Relaxed crystal structures

Cu72PbSi23 (P-6m2), relaxed in r2SCAN:
{"group": "P-6m2", "cell": {"a": 10.283, "c": 12.358}, "sites": [["Cu", "3j", 0.2514, 0.7486, 0], ["Cu", "3j", 0.7494, 0.2506, 0], ["Cu", "3k", 0.0827, 0.9173, 0.5], ["Cu", "3k", 0.583, 0.417, 0.5], ["Cu", "6l", 0.2631, 0.001, 0], ["Cu", "6m", 0.0836, 0.4184, 0.5], ["Cu", "6n", 0.0873, 0.9127, 0.1756], ["Cu", "6n", 0.2506, 0.7494, 0.334], ["Cu", "6n", 0.583, 0.417, 0.1669], ["Cu", "6n", 0.7501, 0.2499, 0.3331], ["Cu", "12o", 0.0833, 0.4192, 0.1684], ["Cu", "12o", 0.253, 0.0022, 0.3362], ["Pb", "1a", 0, 0, 0], ["Si", "1d", "1/3", "2/3", 0.5], ["Si", "2g", 0, 0, 0.335], ["Si", "2h", "1/3", "2/3", 0.1674], ["Si", "3j", 0.4997, 0.5003, 0], ["Si", "3k", 0.8326, 0.1674, 0.5], ["Si", "6n", 0.5003, 0.4997, 0.334], ["Si", "6n", 0.8343, 0.1657, 0.1673]]}

IrCu72Si23 (P-6m2), relaxed in r2SCAN:
{"group": "P-6m2", "cell": {"a": 10.236, "c": 12.35}, "sites": [["Ir", "1a", 0, 0, 0], ["Cu", "3j", 0.2509, 0.7491, 0], ["Cu", "3j", 0.7499, 0.2501, 0], ["Cu", "3k", 0.083, 0.917, 0.5], ["Cu", "3k", 0.583, 0.417, 0.5], ["Cu", "6l", 0.2545, 0.0006, 0], ["Cu", "6m", 0.0829, 0.4175, 0.5], ["Cu", "6n", 0.0841, 0.9159, 0.1703], ["Cu", "6n", 0.2507, 0.7493, 0.3333], ["Cu", "6n", 0.5829, 0.4171, 0.166], ["Cu", "6n", 0.7505, 0.2495, 0.3327], ["Cu", "12o", 0.0828, 0.4181, 0.1674], ["Cu", "12o", 0.2513, 0.0011, 0.3342], ["Si", "1d", "1/3", "2/3", 0.5], ["Si", "2g", 0, 0, 0.3354], ["Si", "2h", "1/3", "2/3", 0.1661], ["Si", "3j", 0.5001, 0.4999, 0], ["Si", "3k", 0.8335, 0.1665, 0.5], ["Si", "6n", 0.5004, 0.4996, 0.3334], ["Si", "6n", 0.8367, 0.1633, 0.1659]]}

Cu73Si23 (P-6m2), no spin, relaxed in r2SCAN:
{"group": "P-6m2", "cell": {"a": 10.227, "c": 12.326}, "sites": [["Cu", "1a", 0, 0, 0], ["Cu", "3j", 0.2502, 0.7498, 0], ["Cu", "3j", 0.7499, 0.2501, 0], ["Cu", "3k", 0.0827, 0.9173, 0.5], ["Cu", "3k", 0.583, 0.417, 0.5], ["Cu", "6l", 0.2518, 0.0019, 0], ["Cu", "6m", 0.0828, 0.4174, 0.5], ["Cu", "6n", 0.0834, 0.9166, 0.1678], ["Cu", "6n", 0.2505, 0.7495, 0.3332], ["Cu", "6n", 0.5828, 0.4172, 0.1663], ["Cu", "6n", 0.7507, 0.2493, 0.3324], ["Cu", "12o", 0.0827, 0.4174, 0.1667], ["Cu", "12o", 0.251, 0.0012, 0.3338], ["Si", "1d", "1/3", "2/3", 0.5], ["Si", "2g", 0, 0, 0.3327], ["Si", "2h", "1/3", "2/3", 0.1665], ["Si", "3j", 0.5003, 0.4997, 0], ["Si", "3k", 0.8332, 0.1668, 0.5], ["Si", "6n", 0.5001, 0.4999, 0.3333], ["Si", "6n", 0.8364, 0.1636, 0.165]]}

Cu72AgSi23 (P-6m2), relaxed in r2SCAN:
{"group": "P-6m2", "cell": {"a": 10.246, "c": 12.348}, "sites": [["Cu", "3j", 0.2506, 0.7494, 0], ["Cu", "3j", 0.7492, 0.2508, 0], ["Cu", "3k", 0.0827, 0.9173, 0.5], ["Cu", "3k", 0.5831, 0.4169, 0.5], ["Cu", "6l", 0.258, 0.0023, 0], ["Cu", "6m", 0.0831, 0.4179, 0.5], ["Cu", "6n", 0.0855, 0.9145, 0.172], ["Cu", "6n", 0.2505, 0.7495, 0.3335], ["Cu", "6n", 0.5829, 0.4171, 0.1664], ["Cu", "6n", 0.7505, 0.2495, 0.3323], ["Cu", "12o", 0.083, 0.4183, 0.1675], ["Cu", "12o", 0.252, 0.0016, 0.335], ["Ag", "1a", 0, 0, 0], ["Si", "1d", "1/3", "2/3", 0.5], ["Si", "2g", 0, 0, 0.3337], ["Si", "2h", "1/3", "2/3", 0.1669], ["Si", "3j", 0.5001, 0.4999, 0], ["Si", "3k", 0.8329, 0.1671, 0.5], ["Si", "6n", 0.5003, 0.4997, 0.3336], ["Si", "6n", 0.8367, 0.1633, 0.1654]]}

Cu72Si23Sb (P-6m2), no spin, relaxed in r2SCAN:
{"group": "P-6m2", "cell": {"a": 10.28, "c": 12.34}, "sites": [["Cu", "3j", 0.2514, 0.7486, 0], ["Cu", "3j", 0.7498, 0.2502, 0], ["Cu", "3k", 0.0829, 0.9171, 0.5], ["Cu", "3k", 0.5829, 0.4171, 0.5], ["Cu", "6l", 0.26, 0.0006, 0], ["Cu", "6m", 0.0834, 0.4182, 0.5], ["Cu", "6n", 0.0863, 0.9137, 0.1736], ["Cu", "6n", 0.2506, 0.7494, 0.3338], ["Cu", "6n", 0.583, 0.417, 0.1669], ["Cu", "6n", 0.7502, 0.2498, 0.3333], ["Cu", "12o", 0.0833, 0.4188, 0.1679], ["Cu", "12o", 0.2523, 0.0018, 0.3354], ["Sb", "1a", 0, 0, 0], ["Si", "1d", "1/3", "2/3", 0.5], ["Si", "2g", 0, 0, 0.3353], ["Si", "2h", "1/3", "2/3", 0.1673], ["Si", "3j", 0.4999, 0.5001, 0], ["Si", "3k", 0.8329, 0.1671, 0.5], ["Si", "6n", 0.5002, 0.4998, 0.3337], ["Si", "6n", 0.8331, 0.1669, 0.1675]]}

ReCu72Si23 (P-6m2), no spin, relaxed in r2SCAN:
{"group": "P-6m2", "cell": {"a": 10.235, "c": 12.36}, "sites": [["Re", "1a", 0, 0, 0], ["Cu", "3j", 0.2513, 0.7487, 0], ["Cu", "3j", 0.7505, 0.2495, 0], ["Cu", "3k", 0.083, 0.917, 0.5], ["Cu", "3k", 0.5829, 0.4171, 0.5], ["Cu", "6l", 0.253, -0.0013, 0], ["Cu", "6m", 0.0834, 0.4176, 0.5], ["Cu", "6n", 0.0841, 0.9159, 0.1708], ["Cu", "6n", 0.2506, 0.7494, 0.3328], ["Cu", "6n", 0.5829, 0.4171, 0.1658], ["Cu", "6n", 0.7502, 0.2498, 0.3326], ["Cu", "12o", 0.0824, 0.4179, 0.1673], ["Cu", "12o", 0.2517, 0.0012, 0.3344], ["Si", "1d", "1/3", "2/3", 0.5], ["Si", "2g", 0, 0, 0.336], ["Si", "2h", "1/3", "2/3", 0.1662], ["Si", "3j", 0.5, 0.5, 0], ["Si", "3k", 0.8333, 0.1667, 0.5], ["Si", "6n", 0.5004, 0.4996, 0.3337], ["Si", "6n", 0.8378, 0.1622, 0.1653]]}

Cu72InSi23 (P-6m2), no spin, relaxed in r2SCAN:
{"group": "P-6m2", "cell": {"a": 10.263, "c": 12.346}, "sites": [["Cu", "3j", 0.251, 0.749, 0], ["Cu", "3j", 0.7496, 0.2504, 0], ["Cu", "3k", 0.0827, 0.9173, 0.5], ["Cu", "3k", 0.583, 0.417, 0.5], ["Cu", "6l", 0.2593, 0.0011, 0], ["Cu", "6m", 0.0832, 0.418, 0.5], ["Cu", "6n", 0.0861, 0.9139, 0.1729], ["Cu", "6n", 0.2506, 0.7494, 0.3338], ["Cu", "6n", 0.5829, 0.4171, 0.1668], ["Cu", "6n", 0.7503, 0.2497, 0.3329], ["Cu", "12o", 0.0832, 0.4187, 0.168], ["Cu", "12o", 0.2522, 0.0018, 0.3353], ["In", "1a", 0, 0, 0], ["Si", "1d", "1/3", "2/3", 0.5], ["Si", "2g", 0, 0, 0.334], ["Si", "2h", "1/3", "2/3", 0.1671], ["Si", "3j", 0.4999, 0.5001, 0], ["Si", "3k", 0.8328, 0.1672, 0.5], ["Si", "6n", 0.5003, 0.4997, 0.3338], ["Si", "6n", 0.8351, 0.1649, 0.1663]]}

Cu72AgSi23 (P-6m2), relaxed in PBEsol:
{"group": "P-6m2", "cell": {"a": 10.213, "c": 12.321}, "sites": [["Cu", "3j", 0.2504, 0.7496, 0], ["Cu", "3j", 0.7492, 0.2508, 0], ["Cu", "3k", 0.0828, 0.9172, 0.5], ["Cu", "3k", 0.5832, 0.4168, 0.5], ["Cu", "6l", 0.2573, 0.0019, 0], ["Cu", "6m", 0.0831, 0.4176, 0.5], ["Cu", "6n", 0.0854, 0.9146, 0.1715], ["Cu", "6n", 0.2504, 0.7496, 0.3336], ["Cu", "6n", 0.583, 0.417, 0.1665], ["Cu", "6n", 0.7504, 0.2496, 0.3325], ["Cu", "12o", 0.0831, 0.4182, 0.1675], ["Cu", "12o", 0.2517, 0.0013, 0.3348], ["Ag", "1a", 0, 0, 0], ["Si", "1d", "1/3", "2/3", 0.5], ["Si", "2g", 0, 0, 0.3336], ["Si", "2h", "1/3", "2/3", 0.1668], ["Si", "3j", 0.5001, 0.4999, 0], ["Si", "3k", 0.8331, 0.1669, 0.5], ["Si", "6n", 0.5003, 0.4997, 0.3336], ["Si", "6n", 0.8363, 0.1637, 0.1655]]}

OsCu72Si23 (P-6m2), relaxed in r2SCAN:
{"group": "P-6m2", "cell": {"a": 10.234, "c": 12.355}, "sites": [["Os", "1a", 0, 0, 0], ["Cu", "3j", 0.2511, 0.7489, 0], ["Cu", "3j", 0.7503, 0.2497, 0], ["Cu", "3k", 0.083, 0.917, 0.5], ["Cu", "3k", 0.583, 0.417, 0.5], ["Cu", "6l", 0.0006, 0.254, 0], ["Cu", "6m", 0.0831, 0.4174, 0.5], ["Cu", "6n", 0.0839, 0.9161, 0.1702], ["Cu", "6n", 0.2506, 0.7494, 0.3331], ["Cu", "6n", 0.5829, 0.4171, 0.1659], ["Cu", "6n", 0.7503, 0.2497, 0.3327], ["Cu", "12o", 0.0827, 0.418, 0.1673], ["Cu", "12o", 0.2513, 0.0011, 0.3341], ["Si", "1d", "1/3", "2/3", 0.5], ["Si", "2g", 0, 0, 0.3357], ["Si", "2h", "1/3", "2/3", 0.1661], ["Si", "3j", 0.5001, 0.4999, 0], ["Si", "3k", 0.8335, 0.1665, 0.5], ["Si", "6n", 0.5004, 0.4996, 0.3336], ["Si", "6n", 0.8373, 0.1627, 0.1656]]}

Cu72SnSi23 (P-6m2), relaxed in r2SCAN:
{"group": "P-6m2", "cell": {"a": 10.27, "c": 12.345}, "sites": [["Cu", "3j", 0.2512, 0.7488, 0], ["Cu", "3j", 0.7497, 0.2503, 0], ["Cu", "3k", 0.0828, 0.9172, 0.5], ["Cu", "3k", 0.583, 0.417, 0.5], ["Cu", "6l", 0.2593, 0.0007, 0], ["Cu", "6m", 0.0833, 0.418, 0.5], ["Cu", "6n", 0.086, 0.914, 0.173], ["Cu", "6n", 0.2506, 0.7494, 0.3338], ["Cu", "6n", 0.583, 0.417, 0.1669], ["Cu", "6n", 0.7502, 0.2498, 0.3333], ["Cu", "12o", 0.0832, 0.4187, 0.168], ["Cu", "12o", 0.2522, 0.0018, 0.3353], ["Sn", "1a", 0, 0, 0], ["Si", "1d", "1/3", "2/3", 0.5], ["Si", "2g", 0, 0, 0.3346], ["Si", "2h", "1/3", "2/3", 0.1672], ["Si", "3j", 0.4998, 0.5002, 0], ["Si", "3k", 0.8329, 0.1671, 0.5], ["Si", "6n", 0.5002, 0.4998, 0.3339], ["Si", "6n", 0.8339, 0.1661, 0.1671]]}

Cu72Si23Bi (P-6m2), relaxed in r2SCAN:
{"group": "P-6m2", "cell": {"a": 10.295, "c": 12.357}, "sites": [["Cu", "3j", 0.2505, 0.7495, 0], ["Cu", "3j", 0.7503, 0.2497, 0], ["Cu", "3k", 0.0816, 0.9184, 0.5], ["Cu", "3k", 0.584, 0.416, 0.5], ["Cu", "6l", 0.2496, 0.0017, 0], ["Cu", "6m", 0.0689, 0.403, 0.5], ["Cu", "6n", 0.0827, 0.9173, 0.1661], ["Cu", "6n", 0.2454, 0.7546, 0.3233], ["Cu", "6n", 0.5832, 0.4168, 0.167], ["Cu", "6n", 0.7503, 0.2497, 0.3333], ["Cu", "12o", 0.0799, 0.4156, 0.1635], ["Cu", "12o", 0.2499, 0.0027, 0.3315], ["Si", "1a", 0, 0, 0], ["Si", "2g", 0, 0, 0.3325], ["Si", "2h", "1/3", "2/3", 0.1643], ["Si", "3j", 0.5008, 0.4992, 0], ["Si", "3k", 0.8336, 0.1664, 0.5], ["Si", "6n", 0.4993, 0.5007, 0.3326], ["Si", "6n", 0.833, 0.167, 0.1661], ["Bi", "1d", "1/3", "2/3", 0.5]]}

Cu72AuSi23 (P-6m2), relaxed in r2SCAN:
{"group": "P-6m2", "cell": {"a": 10.247, "c": 12.355}, "sites": [["Cu", "3j", 0.2506, 0.7494, 0], ["Cu", "3j", 0.7491, 0.2509, 0], ["Cu", "3k", 0.0827, 0.9173, 0.5], ["Cu", "3k", 0.583, 0.417, 0.5], ["Cu", "6l", 0.2586, 0.0026, 0], ["Cu", "6m", 0.0831, 0.4179, 0.5], ["Cu", "6n", 0.0855, 0.9145, 0.1722], ["Cu", "6n", 0.2506, 0.7494, 0.3336], ["Cu", "6n", 0.5829, 0.4171, 0.1666], ["Cu", "6n", 0.7505, 0.2495, 0.3327], ["Cu", "12o", 0.083, 0.4184, 0.1676], ["Cu", "12o", 0.2519, 0.0015, 0.335], ["Au", "1a", 0, 0, 0], ["Si", "1d", "1/3", "2/3", 0.5], ["Si", "2g", 0, 0, 0.3343], ["Si", "2h", "1/3", "2/3", 0.1668], ["Si", "3j", 0.5001, 0.4999, 0], ["Si", "3k", 0.8331, 0.1669, 0.5], ["Si", "6n", 0.5003, 0.4997, 0.3336], ["Si", "6n", 0.8358, 0.1642, 0.1662]]}

Cu72TlSi23 (P-6m2), no spin, relaxed in r2SCAN:
{"group": "P-6m2", "cell": {"a": 10.272, "c": 12.355}, "sites": [["Cu", "3j", 0.2511, 0.7489, 0], ["Cu", "3j", 0.7493, 0.2507, 0], ["Cu", "3k", 0.0827, 0.9173, 0.5], ["Cu", "3k", 0.583, 0.417, 0.5], ["Cu", "6l", 0.2619, 0.0017, 0], ["Cu", "6m", 0.0834, 0.4182, 0.5], ["Cu", "6n", 0.0868, 0.9132, 0.1745], ["Cu", "6n", 0.2506, 0.7494, 0.3339], ["Cu", "6n", 0.5829, 0.4171, 0.1669], ["Cu", "6n", 0.7503, 0.2497, 0.333], ["Cu", "12o", 0.0833, 0.4189, 0.1682], ["Cu", "12o", 0.2526, 0.002, 0.3358], ["Tl", "1a", 0, 0, 0], ["Si", "1d", "1/3", "2/3", 0.5], ["Si", "2g", 0, 0, 0.3344], ["Si", "2h", "1/3", "2/3", 0.1672], ["Si", "3j", 0.4998, 0.5002, 0], ["Si", "3k", 0.8327, 0.1673, 0.5], ["Si", "6n", 0.5003, 0.4997, 0.3339], ["Si", "6n", 0.8348, 0.1652, 0.1668]]}
